Relaxed surfaces of CsO24Ba24 (Cmmm)

Miller indices refer to the conventional cell with roughly a = 5.4 Å, b = 29.1 Å, c = 16.3 Å. A slab's termination, or an adsorbate's site, needn't be the most stable one. Unless it was free, the lattice is the bulk crystal's, which may come from another functional.

A (010) slab (48 Ba, 2 Cs and 48 O atoms), relaxed in r2SCAN+rVV10:
98
Lattice="5.4302 0 0 0 32.6059 0 0 0 30.8973" pbc="T T F"
Cs 0 0 8.121
O 0 0 11.133
Ba 2.715 5.451 11.249
Ba 2.715 27.155 11.249
Ba 2.715 0 11.276
Ba 0 2.782 11.253
Ba 0 8.163 11.262
Ba 2.715 10.879 11.284
Ba 0 13.592 11.296
Ba 2.715 16.303 11.333
Ba 0 19.014 11.296
Ba 2.715 21.727 11.284
Ba 0 24.443 11.262
Ba 0 29.824 11.253
O 2.715 2.726 11.495
O 0 5.458 11.473
O 2.715 8.165 11.468
O 0 10.876 11.48
O 2.715 13.604 11.502
O 0 16.303 11.51
O 2.715 19.002 11.502
O 0 21.729 11.48
O 2.715 24.441 11.468
O 0 27.148 11.473
O 2.715 29.88 11.495
O 2.715 0 13.875
O 0 2.693 13.855
O 2.715 5.443 13.875
O 0 8.15 13.884
O 2.715 10.871 13.9
O 0 13.584 13.9
O 0 19.022 13.9
O 2.715 21.735 13.9
O 0 24.456 13.884
O 2.715 27.163 13.875
O 0 29.913 13.855
Ba 0 0 13.982
Ba 2.715 2.739 14.039
Ba 0 5.449 14.039
Ba 2.715 8.151 14.039
Ba 0 10.862 14.049
O 2.715 16.303 14.018
Ba 0 21.744 14.049
Ba 2.715 24.455 14.039
Ba 0 27.157 14.039
Ba 2.715 29.867 14.039
Ba 2.715 13.579 14.073
Ba 0 16.303 14.091
Ba 2.715 19.027 14.073
Ba 2.715 0 16.806
Ba 0 2.724 16.824
Ba 2.715 5.441 16.848
Ba 2.715 27.165 16.848
Ba 0 29.882 16.824
O 0 0 16.879
Ba 0 8.152 16.858
Ba 2.715 10.854 16.858
Ba 0 13.564 16.858
Ba 2.715 16.303 16.915
Ba 0 19.042 16.858
Ba 2.715 21.752 16.858
Ba 0 24.454 16.858
O 2.715 2.719 16.997
O 0 5.432 16.997
O 2.715 8.153 17.013
O 0 10.86 17.022
O 2.715 13.61 17.043
O 0 16.303 17.022
O 2.715 18.996 17.043
O 0 21.746 17.022
O 2.715 24.453 17.013
O 0 27.174 16.997
O 2.715 29.887 16.997
O 2.715 0 19.387
O 0 2.699 19.396
O 2.715 5.427 19.418
O 0 8.138 19.429
O 2.715 10.845 19.424
O 0 13.577 19.402
O 0 19.029 19.402
O 2.715 21.761 19.424
O 0 24.468 19.429
O 2.715 27.179 19.418
O 0 29.907 19.396
Ba 0 0 19.564
Ba 2.715 2.711 19.602
Ba 0 5.424 19.614
Ba 2.715 8.14 19.635
Ba 0 10.852 19.649
Ba 2.715 13.521 19.644
Ba 0 16.303 19.621
Ba 2.715 19.085 19.644
Ba 0 21.754 19.649
Ba 2.715 24.466 19.635
Ba 0 27.182 19.614
Ba 2.715 29.895 19.602
O 2.715 16.303 19.764
Cs 2.715 16.303 22.776

A (021) slab (24 Ba, 1 Cs and 24 O atoms), relaxed in r2SCAN+rVV10 with the first 25 atoms held:
49
Lattice="5.4302 0 0 2.7151 21.8297 0 0 0 31.6195" pbc="T T F"
Ba 2.715 17.769 13.593
O 5.43 17.915 13.757
O 5.43 21.552 13.766
Ba 2.715 21.642 13.896
Ba 5.43 3.692 14.175
O 2.715 3.856 14.291
O 2.715 7.611 14.443
Ba 5.43 7.554 14.379
Ba 5.43 15.748 15.406
O 2.715 15.915 15.569
O 2.715 19.524 15.564
Ba 5.43 19.622 15.673
Ba 2.715 1.686 16
O 5.43 5.412 16.05
O 5.43 1.805 16.104
Ba 2.715 5.531 16.27
Cs 2.715 9.654 16.737
Ba 2.715 13.778 17.204
O 5.43 13.896 17.425
O 5.43 17.504 17.37
Ba 2.715 17.623 17.475
Ba 2.715 21.517 17.801
O 2.715 3.393 17.906
O 5.43 21.614 17.911
Ba 5.43 3.561 18.068
Ba 2.715 2.22 8.431
O 5.43 2.224 8.625
Ba 5.43 0.111 10.036
O 2.715 0.308 10.099
Ba 5.43 4.024 10.34
O 2.715 3.871 10.399
Ba 5.43 19.845 11.822
O 5.43 1.902 11.972
O 2.715 19.955 11.988
Ba 2.715 1.915 12.165
Ba 2.715 5.848 12.416
O 5.43 5.841 12.58
O 2.715 15.487 19.031
Ba 5.43 15.467 19.305
Ba 5.43 19.405 19.519
O 5.43 1.408 19.662
O 2.715 19.449 19.688
Ba 2.715 1.487 19.872
Ba 2.715 17.342 21.34
O 5.43 17.552 21.363
O 5.43 21.079 21.553
Ba 2.715 21.241 21.638
O 2.715 19.148 23.042
Ba 5.43 19.17 23.272

A (010) slab (24 Ba, 1 Cs and 24 O atoms), relaxed in r2SCAN+rVV10 with the first 12 atoms held:
49
Lattice="5.4302 0 0 0 16.303 0 0 0 27.8486" pbc="T T F"
Ba 2.715 0 13.817
Ba 0 2.749 13.78
Ba 2.715 5.46 13.808
Ba 0 8.151 13.825
Ba 2.715 10.843 13.808
Ba 0 13.554 13.78
O 0 0 13.864
O 2.715 2.703 13.976
O 0 5.441 13.966
O 2.715 8.151 13.971
O 0 10.862 13.966
O 2.715 13.6 13.976
Ba 0 2.719 8.228
Ba 2.715 5.436 8.229
Ba 0 8.151 8.22
Ba 2.715 10.867 8.229
Ba 0 13.584 8.228
Ba 2.715 0 8.258
O 0 0 8.411
O 2.715 2.706 8.43
O 0 5.438 8.413
O 2.715 8.151 8.415
O 0 10.865 8.413
O 2.715 13.597 8.43
O 0 2.727 10.823
O 2.715 5.438 10.838
O 0 8.151 10.828
O 2.715 10.865 10.838
O 0 13.576 10.823
O 2.715 0 10.936
Ba 0 0 11.009
Ba 2.715 2.726 11.003
Ba 0 5.442 10.991
Ba 2.715 8.151 10.994
Ba 0 10.861 10.991
Ba 2.715 13.577 11.003
O 0 2.713 16.323
O 0 13.59 16.323
O 2.715 5.452 16.371
O 0 8.151 16.389
O 2.715 10.851 16.371
Ba 0 0 16.517
Ba 2.715 2.771 16.573
Ba 0 5.436 16.598
Ba 2.715 8.151 16.608
Ba 0 10.867 16.598
Ba 2.715 13.532 16.573
O 2.715 0 16.664
Cs 2.715 0 19.705

A (130) slab (72 Ba, 3 Cs and 72 O atoms), relaxed in r2SCAN+rVV10 with the first 74 atoms held:
147
Lattice="16.303 0 0 0 16.6462 0 0 0 32.3298" pbc="T T F"
Ba 5.436 3.975 12.926
Ba 10.867 3.975 12.926
O 8.151 3.793 13.028
Ba 0 3.889 12.974
O 2.711 3.735 13.061
O 13.592 3.735 13.061
O 0 14.354 13.329
Ba 2.749 14.427 13.288
Ba 8.151 14.388 13.31
Ba 13.554 14.427 13.288
O 5.441 14.265 13.379
O 10.862 14.265 13.379
Cs 0 7.971 13.797
O 5.441 1.678 14.215
O 10.862 1.678 14.215
Ba 2.749 1.516 14.306
Ba 13.554 1.516 14.306
O 0 1.589 14.265
Ba 8.151 1.555 14.284
O 2.711 12.208 14.533
O 13.592 12.208 14.533
Ba 0 12.054 14.62
O 8.151 12.15 14.566
Ba 5.436 11.967 14.668
Ba 10.867 11.967 14.668
O 0 5.292 15.3
Ba 2.769 5.276 15.309
Ba 8.151 5.313 15.289
Ba 13.534 5.276 15.309
O 5.453 5.101 15.407
O 10.85 5.101 15.407
O 8.151 15.588 15.75
Ba 0 15.723 15.674
Ba 5.46 15.73 15.67
Ba 10.843 15.73 15.67
O 2.703 15.584 15.752
O 13.6 15.584 15.752
O 2.703 3.015 16.578
O 8.151 3.011 16.58
O 13.6 3.015 16.578
Ba 0 2.877 16.655
Ba 5.46 2.869 16.66
Ba 10.843 2.869 16.66
O 5.453 13.498 16.922
O 10.85 13.498 16.922
O 0 13.308 17.029
Ba 2.769 13.324 17.02
Ba 8.151 13.287 17.041
Ba 13.534 13.324 17.02
Ba 0 6.546 17.71
Ba 5.436 6.633 17.661
Ba 10.867 6.633 17.661
O 2.711 6.392 17.797
O 8.151 6.45 17.764
O 13.592 6.392 17.797
Ba 2.749 0.437 18.024
Ba 8.151 0.399 18.046
Ba 13.554 0.437 18.024
O 5.441 0.275 18.115
O 10.862 0.275 18.115
O 0 0.364 18.065
Cs 0 10.628 18.533
O 0 4.246 19
Ba 2.749 4.173 19.041
Ba 8.151 4.212 19.02
Ba 13.554 4.173 19.041
O 5.441 4.335 18.951
O 10.862 4.335 18.951
O 8.151 14.807 19.301
O 2.711 14.865 19.269
O 13.592 14.865 19.269
Ba 5.436 14.624 19.404
Ba 10.867 14.624 19.404
Ba 0 14.711 19.355
Ba 0 1.101 8.304
Ba 5.441 1.154 8.329
Ba 10.862 1.154 8.329
O 2.693 1.045 8.538
O 13.61 1.045 8.538
O 8.151 1.059 8.527
Cs 0 5.248 9.092
Ba 8.151 15.448 9.547
Ba 2.729 15.426 9.552
Ba 13.574 15.426 9.552
O 0 15.606 9.645
O 5.435 15.642 9.618
O 10.868 15.642 9.618
O 0 2.66 10.391
O 5.449 2.369 10.579
O 10.854 2.369 10.579
Ba 2.769 2.555 10.578
Ba 8.151 2.592 10.552
Ba 13.534 2.555 10.578
Ba 0 12.988 10.904
Ba 5.456 13.057 10.896
Ba 10.847 13.057 10.896
O 2.704 12.969 11.097
O 8.151 12.965 11.098
O 13.599 12.969 11.097
O 2.701 0.231 11.806
O 8.151 0.216 11.812
O 13.602 0.231 11.806
Ba 0 0.145 11.954
Ba 5.458 0.152 11.97
Ba 10.845 0.152 11.97
Ba 2.78 10.792 12.309
Ba 8.151 10.78 12.325
Ba 13.523 10.792 12.309
O 5.453 11.038 12.308
O 10.85 11.038 12.308
O 0 10.886 12.381
O 0 7.766 19.939
O 5.454 7.563 20.021
O 10.849 7.563 20.021
Ba 2.787 7.805 20.002
Ba 8.151 7.819 20.006
Ba 13.516 7.805 20.002
Ba 0 1.818 20.362
Ba 5.445 1.782 20.366
Ba 10.858 1.782 20.366
O 2.726 1.729 20.511
O 8.151 1.73 20.512
O 13.577 1.729 20.511
O 2.701 5.647 21.223
O 8.151 5.639 21.228
O 13.602 5.647 21.223
Ba 5.456 5.529 21.428
Ba 10.847 5.529 21.428
Ba 0 5.599 21.418
O 5.438 16.203 21.743
O 10.865 16.203 21.743
Ba 2.708 16.016 21.76
Ba 8.151 16.006 21.776
Ba 13.595 16.016 21.76
O 0 16.226 21.75
O 0 3.037 22.694
O 5.438 2.959 22.709
O 10.865 2.959 22.709
Ba 8.151 3.137 22.782
Ba 2.72 3.161 22.769
Ba 13.583 3.161 22.769
O 2.708 0.903 23.787
O 8.151 0.883 23.797
O 13.595 0.903 23.787
Ba 0 0.825 23.977
Ba 5.424 0.788 23.986
Ba 10.879 0.788 23.986

A (001) slab (24 Ba, 1 Cs and 24 O atoms), relaxed in r2SCAN+rVV10 with the first 16 atoms held:
49
Lattice="5.4302 0 0 2.7151 14.5173 0 0 0 30.0158" pbc="T T F"
Ba 2.715 3.058 13.621
O 5.43 3.291 13.604
O 2.715 5.693 13.615
Ba 5.43 5.85 13.597
Ba 2.715 8.667 13.597
O 5.43 8.824 13.615
O 2.715 11.226 13.604
Ba 5.43 11.459 13.621
Ba 5.43 3.091 16.288
O 2.715 3.335 16.346
Ba 2.715 5.879 16.308
Ba 5.43 8.639 16.308
O 5.43 11.183 16.346
Ba 2.715 11.426 16.288
O 5.43 5.683 16.354
O 2.715 8.835 16.354
Ba 5.43 5.882 8.143
Ba 2.715 8.635 8.143
Ba 2.715 3.218 8.253
O 2.715 5.725 8.287
O 5.43 8.793 8.287
Ba 5.43 11.299 8.253
O 5.43 3.414 8.378
O 2.715 11.103 8.378
O 2.715 3.258 10.827
O 5.43 5.774 10.837
O 2.715 8.743 10.837
O 5.43 11.259 10.827
Ba 5.43 3.074 10.886
Ba 2.715 5.883 10.897
Ba 5.43 8.635 10.897
Ba 2.715 11.443 10.886
Ba 2.715 3.173 19.07
Ba 5.43 5.872 19.061
Ba 2.715 8.645 19.061
Ba 5.43 11.344 19.07
Cs 0 0 19.162
O 5.43 3.071 19.218
O 2.715 5.866 19.155
O 5.43 8.651 19.155
O 2.715 11.446 19.218
O 2.715 3.46 21.588
O 5.43 11.058 21.588
O 5.43 5.742 21.678
O 2.715 8.776 21.678
Ba 5.43 3.244 21.787
Ba 2.715 5.919 21.846
Ba 5.43 8.599 21.846
Ba 2.715 11.273 21.787
